Relaxed point defects in CdIn4Sb4Se (R3m)

Each is one defect in a periodic cell, named by the atoms that it adds and removes. Nearby atoms may have rearranged, and its site needn't be the most stable one. Unless it was free, the lattice is the bulk crystal's, which may come from another functional.

One interstitial Co atom (Cd7CoIn28Sb28Se7, charge -3), relaxed in r2SCAN+rVV10:
71
Lattice="-9.1406 -7.916 0 2.2851 -11.874 0 0 -2.6387 18.5299" pbc="T T T"
Se -0.022 -12.8 0.492
Se -4.921 -5.475 0.528
Se 0.361 -5.467 0.603
Se -6.863 -17.151 0.907
Se -4.37 -13.198 0.897
Se -6.974 -9.389 0.868
Se -2.377 -9.056 0.864
Cd -2.267 -3.988 0.898
In -0.106 -13.313 3.048
In -4.481 -5.207 3.094
In -0.032 -5.174 3.177
In -7.014 -9.302 3.537
In -2.292 -9.072 3.533
Co -2.283 -3.964 3.489
In -6.865 -17.157 3.578
In -4.422 -13.281 3.58
Sb -6.909 -14.444 4.336
Sb -0.05 -10.682 4.261
Sb -6.723 -6.582 4.272
Sb -4.579 -10.56 4.358
Sb -2.244 -6.426 4.475
Sb -0.191 -2.63 4.522
Sb -2.148 -14.595 4.581
In -4.525 -18.455 7.109
In -0.007 -10.618 7.097
In -6.887 -14.513 7.173
In -4.585 -10.564 7.19
In -2.282 -6.623 7.26
In 0.024 -2.643 7.3
In -2.315 -14.493 7.361
Sb -6.817 -19.758 8.146
Sb -4.605 -15.874 8.207
Sb -6.837 -11.917 8.235
Sb -2.277 -11.829 8.234
Sb 0.018 -7.994 8.165
Sb -4.583 -7.94 8.204
Sb -2.275 -3.984 8.239
In -6.855 -19.756 10.974
In -4.565 -15.904 11.035
In -4.563 -7.907 11.026
In -0.018 -7.911 10.991
In -2.289 -3.991 11.039
In -6.896 -11.902 11.059
In -2.264 -11.778 11.059
Sb -4.541 -13.218 11.855
Sb 0.015 -13.203 11.926
Sb -6.855 -9.238 11.943
Sb -6.883 -17.151 11.998
Sb -2.256 -17.181 12.087
Sb -2.277 -9.176 12.103
Sb -0.023 -5.32 12.083
In -4.565 -13.189 14.646
In -6.89 -17.106 14.818
In 0 -13.201 14.753
In -6.837 -9.218 14.771
In -2.189 -17.204 14.965
In -2.293 -9.089 14.979
In -0.112 -5.346 14.963
Sb -4.599 -18.452 15.714
Sb -6.807 -14.465 15.728
Sb -2.315 -14.489 15.686
Sb -4.558 -10.603 15.693
Sb -0.008 -10.588 15.721
Sb 0.033 -2.634 15.691
Sb -2.285 -6.594 16.272
Cd -6.767 -22.319 18.465
Cd -4.726 -18.424 18.483
Cd -6.6 -14.627 18.493
Cd -2.322 -14.226 18.454
Cd -4.81 -10.709 18.464
Cd 0.041 -10.684 18.491

One interstitial Co atom (Cd7CoIn28Sb28Se7, charge -2, atomic moments summing to 1.1 μB), relaxed in r2SCAN+rVV10:
71
Lattice="-9.1406 -7.916 0 2.2851 -11.874 0 0 -2.6387 18.5299" pbc="T T T"
Se -4.868 -5.457 0.613
Se -0.004 -12.948 0.703
Se 0.305 -5.425 0.658
Se -6.942 -9.37 0.838
Se -2.341 -9.125 0.822
Se -6.879 -17.175 0.888
Se -4.401 -13.219 0.854
Cd -2.299 -4.011 1.033
In -4.542 -5.298 3.204
In -0.015 -5.234 3.239
In -0.074 -13.184 3.292
In -6.868 -17.129 3.533
In -4.496 -13.25 3.5
In -6.961 -9.287 3.478
In -2.331 -9.168 3.458
Co -2.327 -4.079 3.686
Sb -6.798 -6.599 4.332
Sb -6.889 -14.453 4.368
Sb -4.593 -10.573 4.374
Sb -0.04 -10.571 4.357
Sb -2.216 -14.553 4.498
Sb -2.231 -6.564 4.458
Sb -0.13 -2.632 4.478
In -4.543 -18.446 7.163
In -6.864 -14.494 7.201
In -4.585 -10.55 7.209
In -0.007 -10.55 7.18
In -2.27 -14.458 7.312
In -2.278 -6.601 7.264
In -0.007 -2.614 7.289
Sb -6.833 -19.746 8.172
Sb -4.562 -15.835 8.184
Sb -6.856 -11.883 8.218
Sb -2.276 -11.817 8.235
Sb -4.575 -7.922 8.2
Sb 0.027 -7.932 8.198
Sb -2.278 -3.969 8.245
In -6.854 -19.755 11.005
In -4.544 -15.865 11.024
In -4.562 -7.902 11.03
In -0.012 -7.889 11.024
In -6.896 -11.88 11.056
In -2.269 -11.783 11.069
In -2.288 -3.976 11.062
Sb -4.547 -13.198 11.882
Sb 0.013 -13.192 11.946
Sb -6.858 -17.133 11.975
Sb -6.852 -9.23 11.962
Sb -2.258 -17.173 12.072
Sb -2.274 -9.174 12.087
Sb -0.015 -5.295 12.085
In -4.553 -13.188 14.689
In -6.87 -17.108 14.804
In 0 -13.191 14.777
In -6.842 -9.225 14.797
In -2.168 -17.221 14.946
In -2.288 -9.072 14.959
In -0.122 -5.346 14.96
Sb -4.582 -18.453 15.712
Sb -6.815 -14.468 15.717
Sb -2.294 -14.513 15.698
Sb -4.544 -10.589 15.694
Sb -0.002 -10.565 15.711
Sb 0.02 -2.642 15.714
Sb -2.281 -6.594 16.278
Cd -6.819 -22.377 18.485
Cd -4.705 -18.475 18.476
Cd -6.643 -14.621 18.477
Cd -2.263 -14.343 18.469
Cd -4.75 -10.684 18.46
Cd 0.049 -10.64 18.477

One interstitial Co atom (Cd7CoIn28Sb28Se7, atomic moments summing to 1.3 μB), loosely relaxed in r2SCAN+rVV10:
71
Lattice="-9.1406 -7.916 0 2.2851 -11.874 0 0 -2.6387 18.5299" pbc="T T T"
Cd -4.545 -15.843 0.015
Cd -6.869 -11.885 0.017
Cd 0.004 -7.955 0.033
Cd -4.56 -7.933 0.015
Cd -2.274 -11.893 0.109
Cd -2.271 -3.972 0.074
Cd 0.003 -0.025 0.102
Se -6.837 -17.164 0.852
Se -4.572 -13.208 0.851
Se 0.009 -13.218 0.91
Se -2.28 -9.252 0.872
Se -6.846 -9.249 0.86
Se -4.553 -5.294 0.855
Se 0.01 -5.304 0.86
In -6.868 -17.14 3.484
In -4.586 -13.189 3.485
In -0.01 -13.197 3.541
In -6.866 -9.23 3.493
In -2.293 -9.217 3.504
In -4.582 -5.274 3.488
In -0.007 -5.272 3.493
Sb -6.858 -14.513 4.423
Sb -2.301 -14.52 4.429
Sb -4.571 -10.555 4.41
Sb 0 -10.55 4.423
Sb -6.862 -6.595 4.408
Sb -2.287 -6.588 4.432
Sb 0.009 -2.647 4.439
In -4.586 -18.483 7.234
In -6.87 -14.526 7.248
In -4.583 -10.569 7.233
In -0.011 -10.567 7.245
In -2.305 -14.531 7.253
In -2.302 -6.604 7.259
In -0.008 -2.656 7.266
Sb -6.858 -19.806 8.194
Sb -4.58 -15.856 8.196
Sb -6.849 -11.897 8.201
Sb -2.291 -11.891 8.186
Sb -4.583 -7.938 8.188
Sb -0.005 -7.935 8.194
Sb -2.292 -3.972 8.203
In -6.85 -19.784 11.019
In -4.588 -15.842 11.02
In -6.834 -11.89 11.025
In -2.296 -11.866 11.01
In -4.594 -7.932 11.014
In 0.011 -7.932 11.017
In -2.293 -3.973 11.029
Sb -6.849 -17.165 12.006
Sb -2.29 -17.171 11.967
Sb -4.543 -13.219 11.982
Sb 0.002 -13.203 11.952
Sb -6.865 -9.263 11.98
Sb -2.283 -9.229 11.957
Sb 0.014 -5.291 11.955
In -6.855 -17.16 14.84
In -2.308 -17.226 14.786
In -4.542 -13.25 14.807
In -0.033 -13.116 14.765
In -6.86 -9.313 14.802
In -2.311 -9.253 14.774
In 0.033 -5.296 14.769
Co -0.023 -15.838 15.353
Sb -4.572 -18.53 15.772
Sb -6.844 -14.519 15.777
Sb -4.551 -10.609 15.775
Sb -0.01 -10.535 15.791
Sb -2.241 -6.629 15.817
Sb -2.243 -14.525 15.861
Sb -0.05 -2.621 15.852

One interstitial Co atom (Cd7CoIn28Sb28Se7, charge +2, atomic moments summing to 2.5 μB), relaxed in r2SCAN+rVV10:
71
Lattice="-9.1406 -7.916 0 2.2851 -11.874 0 0 -2.6387 18.5299" pbc="T T T"
Cd -6.858 -19.777 0.119
Cd -4.541 -15.814 0.065
Cd -6.862 -11.85 0.07
Cd -2.271 -11.868 0.127
Cd -4.564 -7.901 0.054
Cd -0.001 -7.922 0.072
Cd -2.266 -3.945 0.116
Se -6.839 -17.138 0.843
Se -4.564 -13.182 0.848
Se -6.851 -9.218 0.849
Se 0.012 -13.19 0.895
Se -2.281 -9.233 0.856
Se -4.548 -5.268 0.852
Se 0.014 -5.276 0.855
In -6.859 -17.133 3.482
In -4.576 -13.175 3.489
In -0.004 -13.182 3.538
In -6.862 -9.217 3.49
In -2.29 -9.218 3.497
In -4.57 -5.263 3.494
In -0.002 -5.262 3.498
Sb -6.85 -14.508 4.396
Sb -2.29 -14.51 4.412
Sb -4.569 -10.547 4.397
Sb 0.007 -10.542 4.404
Sb -6.853 -6.589 4.395
Sb -2.279 -6.591 4.408
Sb 0.013 -2.637 4.416
In -4.577 -18.46 7.219
In -6.855 -14.502 7.222
In -2.294 -14.497 7.237
In -4.57 -10.539 7.221
In 0.004 -10.537 7.228
In -2.29 -6.581 7.235
In 0.007 -2.627 7.243
Sb -6.85 -19.785 8.172
Sb -4.567 -15.834 8.167
Sb -6.838 -11.876 8.166
Sb -2.277 -11.861 8.16
Sb -4.571 -7.912 8.162
Sb 0.008 -7.908 8.165
Sb -2.28 -3.949 8.169
In -6.849 -19.761 10.984
In -4.58 -15.828 10.978
In -6.831 -11.867 10.979
In -2.285 -11.837 10.971
In -4.579 -7.909 10.976
In 0.022 -7.908 10.975
In -2.282 -3.94 10.983
Sb -2.276 -17.148 11.923
Sb -4.538 -13.197 11.927
Sb 0.005 -13.177 11.921
Sb -6.859 -9.24 11.931
Sb -2.272 -9.205 11.926
Sb 0.017 -5.267 11.922
Sb -6.845 -17.145 11.966
In -2.358 -17.214 14.72
In -4.547 -13.164 14.727
In -0.023 -13.087 14.719
In -6.818 -9.256 14.729
In -2.294 -9.237 14.724
In 0.148 -5.322 14.715
In -6.844 -17.154 14.776
Co 0.018 -15.83 15.406
Sb -4.589 -18.511 15.804
Sb -6.774 -14.531 15.812
Sb -2.271 -14.532 15.84
Sb -4.546 -10.552 15.795
Sb -0.003 -10.505 15.812
Sb -2.227 -6.561 15.831
Sb -0.01 -2.643 15.835

One interstitial N atom (Cd7In28NSb28Se7, charge -3), loosely relaxed in r2SCAN+rVV10:
71
Lattice="-9.1406 -7.916 0 2.2851 -11.874 0 0 -2.6387 18.5299" pbc="T T T"
Cd -6.77 -19.702 0.049
Cd -4.668 -15.819 0.063
Cd -6.719 -11.961 0.07
Cd -2.283 -11.697 0.057
Cd -4.715 -8.005 0.068
Cd 0.041 -8.026 0.073
Cd -2.271 -3.921 0.268
Se 0.023 -12.875 0.711
Se -4.819 -5.417 0.711
Se 0.25 -5.441 0.715
Se -4.456 -13.196 0.935
Se -6.846 -17.154 0.963
Se -6.905 -9.328 0.95
Se -2.337 -9.142 0.951
N -2.274 -3.922 2.438
In 0.015 -13.743 3.216
In -0.502 -4.982 3.225
In -4.063 -4.944 3.203
In -4.796 -13.265 3.593
In -2.158 -9.4 3.616
In -6.784 -8.999 3.607
In -6.865 -17.178 3.66
Sb -7.21 -14.462 4.309
Sb 0.092 -10.92 4.308
Sb -6.587 -6.322 4.304
Sb -4.587 -10.582 4.408
Sb -2.421 -14.41 4.529
Sb -2.309 -6.768 4.499
Sb 0.174 -2.542 4.513
In -4.548 -18.448 7.105
In -6.891 -14.506 7.116
In 0.002 -10.579 7.111
In -4.592 -10.551 7.236
In -2.346 -14.489 7.315
In -2.286 -6.631 7.284
In 0.023 -2.598 7.297
Sb -6.824 -19.739 8.2
Sb -4.624 -15.853 8.214
Sb -6.853 -11.915 8.231
Sb -2.27 -11.838 8.229
Sb 0.024 -7.961 8.199
Sb -4.596 -7.918 8.233
Sb -2.288 -3.962 8.187
In -6.847 -19.76 11.022
In -4.589 -15.854 11.036
In -6.874 -11.894 11.05
In -2.273 -11.821 11.047
In -0.01 -7.926 11.02
In -2.291 -3.969 11.012
In -4.58 -7.911 11.052
Sb -2.277 -17.157 12.045
Sb -6.868 -17.15 12.04
Sb -4.548 -13.202 11.954
Sb 0.015 -13.204 11.974
Sb -6.856 -9.25 12
Sb -0.013 -5.306 12.041
Sb -2.283 -9.212 12.074
In -4.567 -13.19 14.767
In 0.003 -13.216 14.812
In -6.844 -9.225 14.831
In -2.272 -17.162 14.904
In -6.889 -17.133 14.872
In -2.29 -9.2 14.933
In -0.032 -5.3 14.901
Sb -4.593 -18.468 15.798
Sb -6.821 -14.493 15.804
Sb -2.299 -14.502 15.791
Sb -4.57 -10.594 15.8
Sb -0.002 -10.605 15.81
Sb 0.031 -2.641 15.787
Sb -2.285 -6.596 15.984

One interstitial N atom (Cd7In28NSb28Se7, charge -1), loosely relaxed in r2SCAN+rVV10:
71
Lattice="-9.1406 -7.916 0 2.2851 -11.874 0 0 -2.6387 18.5299" pbc="T T T"
Cd -4.564 -15.851 0.044
Cd -2.301 -11.888 0.018
Cd -4.64 -7.905 0.012
Cd -2.279 -3.961 0.028
Se -6.975 -17.138 0.569
Se -6.912 -9.265 0.763
Se -2.357 -9.247 0.844
Se -4.589 -13.201 0.857
Se -0.004 -13.192 0.859
Se -4.558 -5.284 0.874
Se -0.005 -5.282 0.86
In -7.178 -17.562 3.121
N -5.451 -18.754 3.416
In -7.267 -8.921 3.366
In -0.019 -13.227 3.506
In -4.634 -13.142 3.511
In -2.51 -9.249 3.482
In 0.315 -5.397 3.516
In -4.325 -5.269 3.509
Sb -6.656 -14.939 4.326
Sb -4.91 -10.396 4.331
Sb -2.286 -14.459 4.39
Sb -0.253 -10.622 4.43
Sb -2.071 -6.628 4.36
Sb -0.042 -2.727 4.39
Sb -4.455 -17.552 4.732
In -4.58 -10.558 7.15
In -6.751 -14.625 7.162
In -2.274 -14.524 7.221
In -2.24 -6.617 7.184
In 0.031 -2.665 7.218
In -4.423 -18.516 7.335
In 0.039 -10.555 7.25
Sb -6.786 -19.812 8.146
Sb -6.811 -11.963 8.118
Sb -2.276 -11.882 8.139
Sb -4.447 -7.989 8.248
Sb 0.065 -7.924 8.176
Sb -2.258 -3.987 8.161
Sb -4.49 -15.865 8.316
In -6.833 -19.791 10.977
In -6.831 -11.894 10.96
In -2.29 -11.856 10.971
In 0.044 -7.92 11.002
In -2.276 -3.965 10.992
In -4.535 -15.784 11.11
In -4.524 -7.925 11.054
Sb 0.009 -13.194 11.921
Sb -6.829 -9.261 11.934
Sb 0.028 -5.288 11.937
Sb -6.815 -17.171 11.98
Sb -2.248 -17.165 11.998
Sb -4.542 -13.153 12.02
Sb -2.232 -9.245 11.977
In -6.86 -17.175 14.813
In -2.284 -17.164 14.824
In -4.573 -13.176 14.846
In -0.031 -13.192 14.754
In -6.871 -9.243 14.772
In -2.299 -9.225 14.795
In 0 -5.303 14.764
Sb -6.852 -14.538 15.74
Sb -0.025 -10.569 15.727
Sb -0.021 -2.666 15.666
Sb -4.561 -18.499 15.777
Sb -2.28 -14.53 15.765
Sb -4.577 -10.542 15.766
Sb -2.268 -6.606 15.772
Cd -0.028 -2.672 18.431
Cd -6.877 -14.551 18.516
Cd -0.135 -10.503 18.489

One interstitial N atom (Cd7In28NSb28Se7, charge +1), loosely relaxed in r2SCAN+rVV10:
71
Lattice="-9.1406 -7.916 0 2.2851 -11.874 0 0 -2.6387 18.5299" pbc="T T T"
Cd -6.872 -11.879 0.048
Cd 2.284 -11.872 0.018
Cd -0.027 -7.893 0.011
Cd -2.39 -3.911 0.029
Cd -4.591 -7.923 0.064
Cd -4.631 -15.849 0.222
Cd -2.33 -11.845 0.247
Se -0.037 -5.273 0.826
Se -6.907 -17.163 0.906
Se -0.009 -13.178 0.87
Se -6.864 -9.241 0.859
Se -2.302 -9.214 0.91
Se -4.594 -5.282 0.887
Se -4.609 -13.199 0.956
In -6.885 -17.149 3.535
In -0.012 -13.191 3.513
In -6.859 -9.212 3.488
In -2.302 -9.223 3.541
In -4.586 -5.267 3.529
In -0.002 -5.273 3.458
In -4.606 -13.193 3.573
Sb -2.292 -14.514 4.449
Sb -4.584 -10.555 4.434
Sb -6.867 -6.596 4.443
Sb -2.274 -6.586 4.415
Sb 0.015 -2.642 4.385
Sb -6.886 -14.522 4.463
Sb -0.014 -10.567 4.453
In -4.582 -10.57 7.249
In -2.27 -6.588 7.236
In 0.029 -2.611 7.205
In -4.6 -18.463 7.279
In -6.881 -14.498 7.29
In -2.305 -14.511 7.281
In -0.007 -10.553 7.281
Sb -4.559 -7.929 8.132
Sb -2.246 -3.946 8.125
Sb -6.863 -19.807 8.239
Sb -4.587 -15.836 8.239
Sb -6.857 -11.863 8.228
Sb -2.286 -11.881 8.217
Sb -0.004 -7.923 8.232
In -4.537 -7.967 10.931
In -2.186 -3.914 10.919
In -2.255 -11.874 11.04
In -6.869 -19.809 11.075
In -4.645 -15.809 11.075
In -6.854 -11.831 11.059
In 0.01 -7.893 11.058
Sb -2.232 -17.149 11.724
Sb -6.879 -17.185 12.032
Sb -4.552 -13.174 11.976
Sb -0.004 -13.245 12.04
Sb -6.811 -9.187 12.005
Sb -2.262 -9.24 11.992
Sb 0.032 -5.263 12.019
In -3.907 -5.561 14.381
In -4.607 -13.149 14.779
In -2.197 -9.331 14.814
In -6.66 -8.914 14.827
In 0.289 -5.127 14.841
In -7.024 -17.272 14.854
In -0.119 -13.649 14.86
Sb -6.777 -14.615 15.798
Sb -0.097 -10.9 15.779
Sb -4.536 -10.521 15.811
Sb -8.955 -10.398 15.773
Sb -1.879 -6.688 15.817
N -2.98 -16.775 15.882
Sb -4.566 -18.112 15.996
Sb -2.611 -14.746 16.008

One interstitial N atom (Cd7In28NSb28Se7, charge -2, atomic moments summing to 0.5 μB), loosely relaxed in r2SCAN+rVV10:
71
Lattice="-9.1406 -7.916 0 2.2851 -11.874 0 0 -2.6387 18.5299" pbc="T T T"
Cd -6.768 -19.704 0.03
Cd -4.668 -15.814 0.049
Cd -2.287 -11.697 0.045
Cd -4.707 -8.008 0.049
Cd -6.715 -11.966 0.053
Cd 0.036 -8.023 0.06
Cd -2.281 -3.918 0.266
Se 0.024 -12.865 0.716
Se -4.827 -5.424 0.715
Se 0.24 -5.433 0.713
Se -6.848 -17.155 0.949
Se -4.461 -13.197 0.933
Se -6.903 -9.329 0.926
Se -2.335 -9.143 0.945
N -2.288 -3.915 2.445
In 0.013 -13.737 3.202
In -4.064 -4.977 3.189
In -0.505 -4.98 3.205
In -6.837 -17.183 3.621
In -4.824 -13.279 3.574
In -2.163 -9.407 3.595
In -6.744 -9.019 3.561
Sb -7.243 -14.462 4.321
Sb 0.091 -10.91 4.338
Sb -6.587 -6.326 4.331
Sb -4.576 -10.597 4.421
Sb -2.444 -14.414 4.529
Sb -2.295 -6.774 4.502
Sb 0.189 -2.51 4.505
In -4.54 -18.442 7.138
In -6.889 -14.507 7.127
In -0.004 -10.581 7.145
In -4.595 -10.547 7.25
In -2.335 -14.484 7.328
In -2.284 -6.631 7.291
In 0.027 -2.595 7.297
Sb -6.823 -19.738 8.207
Sb -4.62 -15.844 8.221
Sb -6.858 -11.914 8.236
Sb -2.28 -11.836 8.244
Sb 0.023 -7.959 8.206
Sb -4.589 -7.917 8.245
Sb -2.282 -3.96 8.186
In -6.846 -19.764 11.034
In -4.585 -15.851 11.049
In -0.011 -7.925 11.034
In -2.29 -3.969 11.016
In -6.878 -11.894 11.061
In -2.273 -11.821 11.067
In -4.578 -7.912 11.068
Sb -6.868 -17.151 12.038
Sb -2.275 -17.156 12.045
Sb -4.552 -13.2 11.955
Sb 0.014 -13.205 11.976
Sb -6.854 -9.25 12
Sb -0.017 -5.304 12.045
Sb -2.282 -9.211 12.079
In -4.567 -13.19 14.767
In 0.003 -13.217 14.813
In -6.843 -9.224 14.83
In -2.268 -17.16 14.904
In -6.885 -17.133 14.87
In -2.286 -9.2 14.937
In -0.034 -5.3 14.905
Sb -4.589 -18.467 15.792
Sb -6.822 -14.493 15.796
Sb -2.3 -14.501 15.786
Sb -4.569 -10.592 15.789
Sb 0.002 -10.605 15.804
Sb 0.031 -2.639 15.776
Sb -2.287 -6.596 15.987

One interstitial N atom (Cd7In28NSb28Se7, atomic moments summing to 0.5 μB), loosely relaxed in r2SCAN+rVV10:
71
Lattice="-9.1406 -7.916 0 2.2851 -11.874 0 0 -2.6387 18.5299" pbc="T T T"
Se -6.885 -17.179 0.662
Se -6.879 -9.283 0.691
Se -4.558 -13.203 0.836
Se 0.023 -13.213 0.848
Se -2.309 -9.257 0.823
Se -4.548 -5.279 0.798
Se 0.025 -5.319 0.844
In -6.975 -17.545 3.232
In -7.219 -9.083 3.282
In -4.301 -5.123 3.387
In 0.002 -13.239 3.489
In -4.67 -13.121 3.474
In -2.444 -9.259 3.45
In 0.185 -5.46 3.479
N -5.505 -19.002 3.68
Sb -6.702 -14.856 4.325
Sb -4.842 -10.402 4.317
Sb -2.332 -14.413 4.406
Sb -0.161 -10.609 4.398
Sb -2.181 -6.631 4.388
Sb -0.043 -2.805 4.377
Sb -4.21 -17.969 4.82
In -6.822 -14.558 7.147
In -4.625 -10.509 7.147
In -2.277 -14.491 7.241
In -0.022 -10.528 7.226
In -2.279 -6.576 7.221
In 0.02 -2.656 7.199
In -4.565 -18.394 7.57
Sb -6.836 -11.921 8.134
Sb -2.323 -11.841 8.138
Sb -6.885 -19.818 8.165
Sb -4.518 -7.932 8.236
Sb 0.025 -7.904 8.169
Sb -2.271 -3.949 8.179
Sb -4.545 -15.727 8.342
In -6.866 -19.793 10.997
In -6.85 -11.879 10.975
In -2.302 -11.847 10.974
In -4.543 -7.917 11.046
In 0.026 -7.91 11
In -2.289 -3.954 11.011
In -4.557 -15.765 11.156
Sb -0.017 -13.189 11.93
Sb -6.846 -9.247 11.927
Sb 0.016 -5.283 11.931
Sb -6.838 -17.168 11.968
Sb -2.263 -17.16 11.99
Sb -4.557 -13.131 12.028
Sb -2.243 -9.237 11.965
In -6.86 -17.17 14.797
In -2.273 -17.16 14.818
In -0.03 -13.189 14.758
In -6.868 -9.236 14.762
In -2.28 -9.226 14.787
In 0.01 -5.291 14.755
In -4.569 -13.162 14.854
Sb -4.557 -18.492 15.738
Sb -6.847 -14.538 15.719
Sb -0.007 -10.575 15.729
Sb -4.566 -10.524 15.748
Sb -2.252 -6.606 15.746
Sb -0.014 -2.658 15.653
Sb -2.277 -14.528 15.752
Cd -0.015 -2.681 18.41
Cd -4.557 -18.461 18.515
Cd -6.851 -14.573 18.487
Cd -2.268 -14.537 18.526
Cd -4.582 -10.564 18.516
Cd -0.059 -10.555 18.495
Cd -2.236 -6.6 18.518
